Relaxed structures: amorphous Al0.7Si0.3O1N0.43 on 4H-SiC

The learned potential PET-MAD made the insulator by melting and quenching. DFT then relaxed each cell, the stacks only partly.

A periodic stack with two interfaces, and hydrogen caps where the channel is cut (Al35C120H24N25O57Si135), relaxed in r2SCAN:
396
Lattice="9.2284 5.328 0 -9.2284 5.328 0 0 0 46.4197" pbc="T T T"
Si 0.045 0.049 0.017
Si -1.512 2.632 -0.004
Si 4.586 2.736 0.026
Si 6.207 5.33 0.022
Si 1.546 2.703 0.058
Si 1.506 7.965 0.106
C -3.093 7.112 0.537
C 3.081 1.788 0.628
C -4.601 4.474 0.616
C 1.586 4.484 0.56
C 4.634 4.492 0.611
C 7.735 4.469 0.629
C 3.084 7.131 0.617
C 6.13 7.116 0.566
C 1.54 9.762 0.622
C 0.031 1.789 0.678
C -1.547 4.416 0.655
C -0.017 7.08 0.666
Si 0.004 1.778 2.537
Si -4.609 4.446 2.511
Si -1.542 4.435 2.519
Si 1.553 4.454 2.484
Si 4.611 4.454 2.507
Si -6.15 7.104 2.522
Si -3.081 7.1 2.487
Si -0.005 7.096 2.528
Si 3.08 7.099 2.51
Si 6.143 7.107 2.493
Si -1.526 9.774 2.517
Si 1.537 9.767 2.523
C -1.538 0.888 3.142
C 1.538 0.888 3.142
C -6.152 3.552 3.142
C -3.076 3.552 3.142
C 0 3.552 3.142
C 3.076 3.552 3.142
C 6.152 3.552 3.142
C -4.614 6.216 3.142
C -1.538 6.216 3.142
C 1.538 6.216 3.142
C 4.614 6.216 3.142
C 0 8.88 3.142
Si -1.538 0.888 5.036
Si 1.538 0.888 5.036
Si -6.152 3.552 5.036
Si -3.076 3.552 5.036
Si 0 3.552 5.036
Si 3.076 3.552 5.036
Si 6.152 3.552 5.036
Si -4.614 6.216 5.036
Si -1.538 6.216 5.036
Si 1.538 6.216 5.036
Si 4.614 6.216 5.036
Si 0 8.88 5.036
C -3.076 1.776 5.666
C 0 1.776 5.666
C 3.076 1.776 5.666
C -7.69 4.44 5.666
C -4.614 4.44 5.666
C -1.538 4.44 5.666
C 1.538 4.44 5.666
C 4.614 4.44 5.666
C 7.69 4.44 5.666
C -3.076 7.104 5.666
C 0 7.104 5.666
C 3.076 7.104 5.666
Si -3.076 1.776 7.554
Si 0 1.776 7.554
Si 3.076 1.776 7.554
Si -7.69 4.44 7.554
Si -4.614 4.44 7.554
Si -1.538 4.44 7.554
Si 1.538 4.44 7.554
Si 4.614 4.44 7.554
Si 7.69 4.44 7.554
Si -3.076 7.104 7.554
Si 0 7.104 7.554
Si 3.076 7.104 7.554
C 0 0 8.178
C -4.614 2.664 8.178
C -1.538 2.664 8.178
C 1.538 2.664 8.178
C 4.614 2.664 8.178
C -6.152 5.328 8.178
C -3.076 5.328 8.178
C 0 5.328 8.178
C 3.076 5.328 8.178
C 6.152 5.328 8.178
C -1.538 7.992 8.178
C 1.538 7.992 8.178
Si 0 0 10.071
Si -4.614 2.664 10.071
Si -1.538 2.664 10.071
Si 1.538 2.664 10.071
Si 4.614 2.664 10.071
Si -6.152 5.328 10.071
Si -3.076 5.328 10.071
Si 0 5.328 10.071
Si 3.076 5.328 10.071
Si 6.152 5.328 10.071
Si -1.538 7.992 10.071
Si 1.538 7.992 10.071
C -3.076 1.776 10.702
C 0 1.776 10.702
C 3.076 1.776 10.702
C -7.69 4.44 10.702
C -4.614 4.44 10.702
C -1.538 4.44 10.702
C 1.538 4.44 10.702
C 4.614 4.44 10.702
C 7.69 4.44 10.702
C -3.076 7.104 10.702
C 0 7.104 10.702
C 3.076 7.104 10.702
H -3.076 1.776 11.772
H 0 1.776 11.772
H 3.076 1.776 11.772
H -7.69 4.44 11.772
H -4.614 4.44 11.772
H -1.538 4.44 11.772
H 1.538 4.44 11.772
H 4.614 4.44 11.772
H 7.69 4.44 11.772
H -3.076 7.104 11.772
H 0 7.104 11.772
H 3.076 7.104 11.772
H -3.076 1.776 15.632
H 0 1.776 15.632
H 3.076 1.776 15.632
H -7.69 4.44 15.632
H -4.614 4.44 15.632
H -1.538 4.44 15.632
H 1.538 4.44 15.632
H 4.614 4.44 15.632
H 7.69 4.44 15.632
H -3.076 7.104 15.632
H 0 7.104 15.632
H 3.076 7.104 15.632
C -3.076 1.776 16.702
C 0 1.776 16.702
C 3.076 1.776 16.702
C -7.69 4.44 16.702
C -4.614 4.44 16.702
C -1.538 4.44 16.702
C 1.538 4.44 16.702
C 4.614 4.44 16.702
C 7.69 4.44 16.702
C -3.076 7.104 16.702
C 0 7.104 16.702
C 3.076 7.104 16.702
Si 0 0 17.333
Si -4.614 2.664 17.333
Si -1.538 2.664 17.333
Si 1.538 2.664 17.333
Si 4.614 2.664 17.333
Si -6.152 5.328 17.333
Si -3.076 5.328 17.333
Si 0 5.328 17.333
Si 3.076 5.328 17.333
Si 6.152 5.328 17.333
Si -1.538 7.992 17.333
Si 1.538 7.992 17.333
C 0 0 19.227
C -4.614 2.664 19.227
C -1.538 2.664 19.227
C 1.538 2.664 19.227
C 4.614 2.664 19.227
C -6.152 5.328 19.227
C -3.076 5.328 19.227
C 0 5.328 19.227
C 3.076 5.328 19.227
C 6.152 5.328 19.227
C -1.538 7.992 19.227
C 1.538 7.992 19.227
Si -3.076 1.776 19.85
Si 0 1.776 19.85
Si 3.076 1.776 19.85
Si -7.69 4.44 19.85
Si -4.614 4.44 19.85
Si -1.538 4.44 19.85
Si 1.538 4.44 19.85
Si 4.614 4.44 19.85
Si 7.69 4.44 19.85
Si -3.076 7.104 19.85
Si 0 7.104 19.85
Si 3.076 7.104 19.85
C -3.076 1.776 21.738
C 0 1.776 21.738
C 3.076 1.776 21.738
C -7.69 4.44 21.738
C -4.614 4.44 21.738
C -1.538 4.44 21.738
C 1.538 4.44 21.738
C 4.614 4.44 21.738
C 7.69 4.44 21.738
C -3.076 7.104 21.738
C 0 7.104 21.738
C 3.076 7.104 21.738
Si -1.538 0.888 22.369
Si 1.538 0.888 22.369
Si -6.152 3.552 22.369
Si -3.076 3.552 22.369
Si 0 3.552 22.369
Si 3.076 3.552 22.369
Si 6.152 3.552 22.369
Si -4.614 6.216 22.369
Si -1.538 6.216 22.369
Si 1.538 6.216 22.369
Si 4.614 6.216 22.369
Si 0 8.88 22.369
C -1.538 0.888 24.262
C 1.538 0.888 24.262
C -6.152 3.552 24.262
C -3.076 3.552 24.262
C 0 3.552 24.262
C 3.076 3.552 24.262
C 6.152 3.552 24.262
C -4.614 6.216 24.262
C -1.538 6.216 24.262
C 1.538 6.216 24.262
C 4.614 6.216 24.262
C 0 8.88 24.262
Si -3.081 1.786 24.925
Si -0.013 1.768 24.904
Si 3.069 1.777 24.902
Si -4.604 4.446 24.917
Si -1.537 4.429 24.919
Si 1.542 4.431 24.878
Si 4.618 4.423 24.885
Si -3.09 7.102 24.932
Si 0.003 7.101 24.865
Si 3.09 7.108 24.875
Si -1.541 9.762 24.878
Si 1.527 9.762 24.876
C 1.563 4.412 26.741
C 0 7.091 26.729
C 3.106 7.108 26.733
C -1.559 9.738 26.75
C -0.039 1.736 26.805
C -3.095 1.792 26.83
C 3.03 1.758 26.792
C -1.517 4.418 26.848
C 4.625 4.389 26.753
C -4.602 4.466 26.835
C 1.502 9.732 26.772
C -3.11 7.099 26.892
Si -6.203 5.312 27.339
Si 3.131 5.316 27.298
Si 1.558 7.936 27.313
Si 1.483 2.64 27.424
Si 0.067 5.327 27.365
Si 6.118 5.311 27.369
Si -1.534 7.974 27.369
Si -0.048 10.611 27.395
Si -1.543 2.627 27.525
Si -4.634 2.688 27.544
Si -3.032 5.33 27.49
Si 4.516 2.663 27.554
O 3.261 5.39 28.895
O 1.254 2.636 29.035
O -6.431 5.226 28.995
O 6.176 5.341 28.969
O 1.681 7.832 28.975
O -1.359 7.864 29.023
O 8.951 5.174 29.076
N 0.242 5.406 29.079
N 4.165 2.578 29.247
N -4.687 2.975 29.248
O -2.74 5.286 29.236
N -1.546 2.589 29.371
Al 1.941 5.984 29.813
Al 7.459 6.058 29.851
Al -3.101 3.555 29.973
Al 0.286 3.768 30.027
Al -1.156 6.195 30.012
Al 2.881 8.915 29.982
Al -5.773 6.416 30.133
Al -0.364 8.965 30.17
Si 3.441 3.472 30.595
O 1.999 4.353 30.782
O 1.291 9.239 31.027
O 7.552 4.552 31.065
O -5.3 4.967 31.114
O 2.532 6.919 31.225
O -0.465 7.393 31.182
O 4.673 4.269 31.345
O -0.834 4.738 31.276
O 3.041 2.129 31.45
O 6.111 6.342 31.547
Si 6.122 4.685 31.879
N -3.204 3.633 32.021
Al 1.064 7.752 31.971
Si -4.329 4.929 32.394
Si -3.42 2.091 32.728
Al -1.788 4.873 32.744
O -3.179 6.027 32.673
Al 2.882 6.188 32.924
O 6.259 4.301 33.432
N 1.383 7.011 33.523
N 4.302 7.26 33.483
O 2.991 4.611 33.698
O -5.335 4.662 33.729
O -2.265 1.815 33.824
O -0.981 5.005 34.372
Si -5.138 3.134 34.645
Al 0.466 6.082 34.638
Al -6.204 5.838 35.046
N 2.167 2.215 35.113
Si 2.633 3.878 35.086
Al 5.845 4.333 35.099
Si -2.436 1.925 35.457
O 2.795 8.697 35.54
N -3.673 3.277 35.596
O 1.203 4.698 35.592
O -7.984 5.316 35.599
N -0.782 2.289 35.837
O 0.002 7.362 35.818
Si 0.788 1.578 35.99
Al -0.573 4.091 36.049
N -4.661 5.949 36.022
N 4.164 4.028 36.057
N 6.095 5.84 36.112
O -2.666 8.144 36.059
Al 1.209 8.944 36.308
Si -3.774 4.644 36.66
Al -4.393 7.625 36.686
Si -1.23 7.817 36.797
O -2.136 4.816 37.024
Si 4.753 5.526 37.174
O -0.508 9.24 37.222
O 3.869 6.841 37.446
O 1.094 1.677 37.599
O 0.042 4.091 37.87
O 1.746 8.626 37.971
O -4.494 4.375 38.192
N -1.174 6.974 38.33
O 2.478 3.729 38.495
N -4.248 7.444 38.503
Al 3.433 8.215 38.452
Si 1.075 2.981 38.583
O 5.015 4.836 38.621
Al -1.234 5.036 38.628
Al 0.05 8.593 38.857
Al 3.994 3.551 39.23
Al -2.57 7.712 39.347
Al -4.633 5.856 39.444
O -1.642 9.162 39.803
O -1.504 4.02 40.038
N 0.753 2.475 40.178
O 3.664 8.113 40.164
O 0.844 8.323 40.311
N -6.072 5.455 40.495
O -3.216 6.669 40.641
Si -0.808 2.771 40.873
O 3.653 2.897 40.911
O -1.637 1.353 40.977
Al 2.224 1.645 40.996
Al 7.463 4.943 41.199
Si -5.767 3.933 41.277
Al -4.058 7.718 41.831
Si 0.633 8.382 41.862
O -4.461 4.01 42.26
N 5.968 4.029 42.416
O 0.164 6.966 42.441
N -0.355 9.712 42.439
O -0.579 3.262 42.482
N 2.248 8.761 42.541
O 1.61 1.325 42.734
O -4.769 6.626 42.992
Al -7.805 4.916 43.531
Al -1.785 9.371 43.669
Al 0.126 2.05 43.828
Al -4.596 4.869 43.761
Al 4.807 4.61 43.894
Al 3.002 7.467 43.936
Al 3.075 1.799 44.026
Al -1.401 4.17 43.97
Al -0.081 6.929 44.137
N 3.433 5.7 44.493
O -4.885 3.001 44.745
O -3.018 5.02 44.669
N -0.171 5.264 44.716
N -6.209 5.377 44.675
N -1.386 8.017 44.727
O 0.205 0.228 44.754
N -1.358 2.56 44.752
O 1.602 2.606 44.799
O 4.28 3.016 44.793
O 6.312 5.093 44.777
O 1.455 7.801 44.844
Si 3.137 5.415 46.236
Si -4.638 2.725 46.384
Si -6.16 5.325 46.408
Si -3.041 5.297 46.387
Si -0.024 5.287 46.398
Si -1.519 8.009 46.398

A periodic stack with two interfaces, and hydrogen caps where the channel is cut (Al35C120H24N25O57Si135), relaxed in r2SCAN:
396
Lattice="9.2284 5.328 0 -9.2284 5.328 0 0 0 44.7752" pbc="T T T"
Si 3.092 5.322 0.018
Si -1.525 7.931 0.027
Si -1.514 2.625 0.132
Si 1.544 2.677 0.092
Si 0.015 5.323 0.156
C 3.092 7.12 0.488
C -7.655 4.44 0.593
C -4.595 4.429 0.572
C 4.617 4.428 0.603
C -6.13 7.114 0.623
C -3.07 7.051 0.574
C 6.164 7.061 0.626
C -1.539 9.719 0.602
C 0.015 1.738 0.662
C -1.516 4.412 0.672
C 1.566 4.461 0.69
C 0.012 7.091 0.672
Si 0.003 1.761 2.535
Si -7.681 4.44 2.482
Si -4.612 4.44 2.483
Si -1.539 4.438 2.546
Si 4.614 4.436 2.506
Si -6.146 7.103 2.509
Si -3.078 7.088 2.494
Si 0.003 7.108 2.536
Si 3.079 7.114 2.47
Si 6.151 7.09 2.516
Si -1.539 9.757 2.498
Si 1.547 4.445 2.557
C -1.538 0.888 3.142
C 1.538 0.888 3.142
C -6.152 3.552 3.142
C -3.076 3.552 3.142
C 0 3.552 3.142
C 3.076 3.552 3.142
C 6.152 3.552 3.142
C -4.614 6.216 3.142
C -1.538 6.216 3.142
C 1.538 6.216 3.142
C 4.614 6.216 3.142
C 0 8.88 3.142
Si -1.538 0.888 5.036
Si 1.538 0.888 5.036
Si -6.152 3.552 5.036
Si -3.076 3.552 5.036
Si 0 3.552 5.036
Si 3.076 3.552 5.036
Si 6.152 3.552 5.036
Si -4.614 6.216 5.036
Si -1.538 6.216 5.036
Si 1.538 6.216 5.036
Si 4.614 6.216 5.036
Si 0 8.88 5.036
C -3.076 1.776 5.666
C 0 1.776 5.666
C 3.076 1.776 5.666
C -7.69 4.44 5.666
C -4.614 4.44 5.666
C -1.538 4.44 5.666
C 1.538 4.44 5.666
C 4.614 4.44 5.666
C 7.69 4.44 5.666
C -3.076 7.104 5.666
C 0 7.104 5.666
C 3.076 7.104 5.666
Si -3.076 1.776 7.554
Si 0 1.776 7.554
Si 3.076 1.776 7.554
Si -7.69 4.44 7.554
Si -4.614 4.44 7.554
Si -1.538 4.44 7.554
Si 1.538 4.44 7.554
Si 4.614 4.44 7.554
Si 7.69 4.44 7.554
Si -3.076 7.104 7.554
Si 0 7.104 7.554
Si 3.076 7.104 7.554
C 0 0 8.178
C -4.614 2.664 8.178
C -1.538 2.664 8.178
C 1.538 2.664 8.178
C 4.614 2.664 8.178
C -6.152 5.328 8.178
C -3.076 5.328 8.178
C 0 5.328 8.178
C 3.076 5.328 8.178
C 6.152 5.328 8.178
C -1.538 7.992 8.178
C 1.538 7.992 8.178
Si 0 0 10.071
Si -4.614 2.664 10.071
Si -1.538 2.664 10.071
Si 1.538 2.664 10.071
Si 4.614 2.664 10.071
Si -6.152 5.328 10.071
Si -3.076 5.328 10.071
Si 0 5.328 10.071
Si 3.076 5.328 10.071
Si 6.152 5.328 10.071
Si -1.538 7.992 10.071
Si 1.538 7.992 10.071
C -3.076 1.776 10.702
C 0 1.776 10.702
C 3.076 1.776 10.702
C -7.69 4.44 10.702
C -4.614 4.44 10.702
C -1.538 4.44 10.702
C 1.538 4.44 10.702
C 4.614 4.44 10.702
C 7.69 4.44 10.702
C -3.076 7.104 10.702
C 0 7.104 10.702
C 3.076 7.104 10.702
H -3.076 1.776 11.772
H 0 1.776 11.772
H 3.076 1.776 11.772
H -7.69 4.44 11.772
H -4.614 4.44 11.772
H -1.538 4.44 11.772
H 1.538 4.44 11.772
H 4.614 4.44 11.772
H 7.69 4.44 11.772
H -3.076 7.104 11.772
H 0 7.104 11.772
H 3.076 7.104 11.772
H -3.076 1.776 15.632
H 0 1.776 15.632
H 3.076 1.776 15.632
H -7.69 4.44 15.632
H -4.614 4.44 15.632
H -1.538 4.44 15.632
H 1.538 4.44 15.632
H 4.614 4.44 15.632
H 7.69 4.44 15.632
H -3.076 7.104 15.632
H 0 7.104 15.632
H 3.076 7.104 15.632
C -3.076 1.776 16.702
C 0 1.776 16.702
C 3.076 1.776 16.702
C -7.69 4.44 16.702
C -4.614 4.44 16.702
C -1.538 4.44 16.702
C 1.538 4.44 16.702
C 4.614 4.44 16.702
C 7.69 4.44 16.702
C -3.076 7.104 16.702
C 0 7.104 16.702
C 3.076 7.104 16.702
Si 0 0 17.333
Si -4.614 2.664 17.333
Si -1.538 2.664 17.333
Si 1.538 2.664 17.333
Si 4.614 2.664 17.333
Si -6.152 5.328 17.333
Si -3.076 5.328 17.333
Si 0 5.328 17.333
Si 3.076 5.328 17.333
Si 6.152 5.328 17.333
Si -1.538 7.992 17.333
Si 1.538 7.992 17.333
C 0 0 19.227
C -4.614 2.664 19.227
C -1.538 2.664 19.227
C 1.538 2.664 19.227
C 4.614 2.664 19.227
C -6.152 5.328 19.227
C -3.076 5.328 19.227
C 0 5.328 19.227
C 3.076 5.328 19.227
C 6.152 5.328 19.227
C -1.538 7.992 19.227
C 1.538 7.992 19.227
Si -3.076 1.776 19.85
Si 0 1.776 19.85
Si 3.076 1.776 19.85
Si -7.69 4.44 19.85
Si -4.614 4.44 19.85
Si -1.538 4.44 19.85
Si 1.538 4.44 19.85
Si 4.614 4.44 19.85
Si 7.69 4.44 19.85
Si -3.076 7.104 19.85
Si 0 7.104 19.85
Si 3.076 7.104 19.85
C -3.076 1.776 21.738
C 0 1.776 21.738
C 3.076 1.776 21.738
C -7.69 4.44 21.738
C -4.614 4.44 21.738
C -1.538 4.44 21.738
C 1.538 4.44 21.738
C 4.614 4.44 21.738
C 7.69 4.44 21.738
C -3.076 7.104 21.738
C 0 7.104 21.738
C 3.076 7.104 21.738
Si -1.538 0.888 22.369
Si 1.538 0.888 22.369
Si -6.152 3.552 22.369
Si -3.076 3.552 22.369
Si 0 3.552 22.369
Si 3.076 3.552 22.369
Si 6.152 3.552 22.369
Si -4.614 6.216 22.369
Si -1.538 6.216 22.369
Si 1.538 6.216 22.369
Si 4.614 6.216 22.369
Si 0 8.88 22.369
C -1.538 0.888 24.262
C 1.538 0.888 24.262
C -6.152 3.552 24.262
C -3.076 3.552 24.262
C 0 3.552 24.262
C 3.076 3.552 24.262
C 6.152 3.552 24.262
C -4.614 6.216 24.262
C -1.538 6.216 24.262
C 1.538 6.216 24.262
C 4.614 6.216 24.262
C 0 8.88 24.262
Si -0.018 1.789 24.873
Si -7.691 4.441 24.892
Si -4.62 4.432 24.941
Si -1.532 4.445 24.922
Si 1.533 4.441 24.856
Si 4.614 4.439 24.874
Si 7.696 4.446 24.86
Si -6.14 7.101 24.899
Si -3.084 7.102 24.887
Si 0.004 7.1 24.897
Si 3.065 7.114 24.927
Si 6.138 7.108 24.921
C 1.53 4.447 26.7
C 7.705 4.471 26.726
C -0.063 1.833 26.751
C 3.088 1.791 26.794
C -7.708 4.477 26.767
C -1.536 4.471 26.819
C 4.612 4.459 26.751
C -3.108 7.124 26.762
C -0.008 7.108 26.78
C -4.642 4.43 26.877
C 3.014 7.124 26.897
C 6.098 7.106 26.851
Si -0.009 0.086 27.287
Si 1.513 2.679 27.296
Si 3.052 5.301 27.337
Si -1.556 8.004 27.325
Si 4.617 2.705 27.417
Si 6.165 5.308 27.364
Si -1.613 2.714 27.492
Si 0.041 5.337 27.462
Si -6.187 5.364 27.509
Si -3.087 5.363 27.455
Si 1.442 8.063 27.494
Si 4.546 7.98 27.551
O 0.009 0.212 29.003
N 1.479 2.708 28.986
O 3.019 5.061 28.983
O 6.234 5.091 28.998
N -1.544 8.094 29.003
O -1.897 2.78 29.099
O 4.787 2.878 29.1
N 0.428 5.313 29.163
N -6.397 5.388 29.207
N -3.082 5.395 29.154
N 1.245 8.296 29.286
N 4.407 8.028 29.462
Si 1.691 4.237 29.614
Al -0.343 9.263 29.627
Al 1.48 1.12 29.812
Al -3.124 3.741 29.913
Al -2.406 6.836 29.937
Si 5.452 4.075 30.025
Al -6.382 3.799 30.082
Al 0.702 6.73 30.274
Si 3.967 6.732 30.688
N 4.7 5.184 31.002
O 1.968 3.922 31.196
N 2.29 6.816 31.243
O -3.01 8.289 31.213
N -1.038 6.623 31.315
O -0.776 9.549 31.361
O -0.532 3.526 31.667
O -3.064 4.33 31.655
N 1.113 1.281 31.756
O -6.101 4.614 31.868
Si -1.488 8.145 32.008
Si 0.93 3.046 32.105
Al -1.426 4.929 32.111
N 4.466 7.419 32.226
Al 8.63 5.645 32.714
Al 5.026 5.693 32.709
Al -4.312 3.737 32.848
Si -7.172 5.465 32.765
Si 2.782 6.847 32.963
O 6.756 5.743 33.08
O 0.758 9.945 33.384
O -1.074 8.192 33.543
O 1.208 3.617 33.619
O 1.028 6.307 33.639
O 3.583 5.587 33.715
O 2.423 8.222 33.755
O -1.153 5.011 33.95
N -0.57 1.551 34.147
O -2.961 2.977 34.055
O -4.245 5.045 34.131
Al 0.677 8.137 34.092
O -6.724 6.224 34.176
Si -2.215 1.53 34.382
Si 0.543 4.912 34.353
Al -2.629 4.512 34.943
Al 0.758 1.095 35.269
Al -5.236 6.012 35.296
O 6.177 6.246 35.611
O 3.707 7.864 35.947
N 0.823 4.832 36.023
O 4.146 2.431 36.071
N 0.794 8.075 36.083
O -3.336 5.87 36.245
O -2.019 8.526 36.154
O -0.057 10.515 36.242
O -1.759 3.777 36.406
O -6.425 4.972 36.417
Al 4.748 6.565 36.505
N 1.377 2.212 36.644
Si 2.468 8.648 36.55
Si -0.608 9.092 36.688
Al 2.774 3.642 36.798
Al -3.395 7.669 36.794
Al -0.041 3.428 36.979
O 3.549 5.306 37.041
Al 0.466 6.378 36.969
Al -2.373 5.01 37.54
Al -7.029 6.238 37.711
N -1.082 6.208 37.982
O 4.878 7.081 38.197
O 2.451 8.252 38.172
O -0.709 8.933 38.328
O -5.458 6.361 38.507
Al 3.133 6.426 38.525
O 2.768 3.399 38.63
O 1.335 5.991 38.555
O -3.395 7.92 38.571
O -3.415 4.348 38.724
N -0.248 3.684 38.919
O -7.941 5.369 38.883
O -1.289 1.05 39.148
Si -0.132 5.479 39.331
Al -1.72 7.736 39.437
Al 4.196 2.615 39.574
Al -4.495 5.39 39.584
Al 2.152 9.308 39.627
Al -0.462 10.173 39.618
Al -4.206 2.709 39.675
Si -1.198 2.47 39.88
Al 1.513 3.135 39.993
O -5.414 4.023 40.199
O 3.633 6.713 40.247
N -0.969 6.303 40.538
O 0.817 9.165 40.659
O 2.768 2.13 40.779
N -2.652 2.845 40.774
O 4.583 4.124 40.762
O -4.151 6.627 40.768
N -1.67 9.133 40.809
O 0.078 2.248 40.915
N 1.579 4.712 40.936
Al 3.329 5.303 41.203
Al 6.044 4.024 41.783
Al -5.413 6.834 42.05
Al -0.118 8.981 42.141
Al -1.417 6.132 42.257
Si -2.848 3.363 42.39
Al 0.047 1.7 42.566
Si 1.366 4.431 42.559
N -2.741 5.01 42.953
N 9.146 5.321 43.042
O -4.204 2.73 43.084
O 2.835 5.201 43.083
O 6.024 5.176 43.094
O -5.992 5.57 43.093
O -1.463 7.747 43.128
O -4.517 8.008 43.08
O 1.175 8.076 43.1
O -1.515 2.598 43.197
N 1.335 2.868 43.187
O 0.078 5.318 43.205
Si -4.551 2.667 44.715
Si -3.035 5.255 44.684
Si 6.16 5.28 44.711
Si -6.127 5.353 44.696
Si -4.591 7.983 44.74
Si 1.495 8.018 44.671
Si 0.009 10.605 44.728
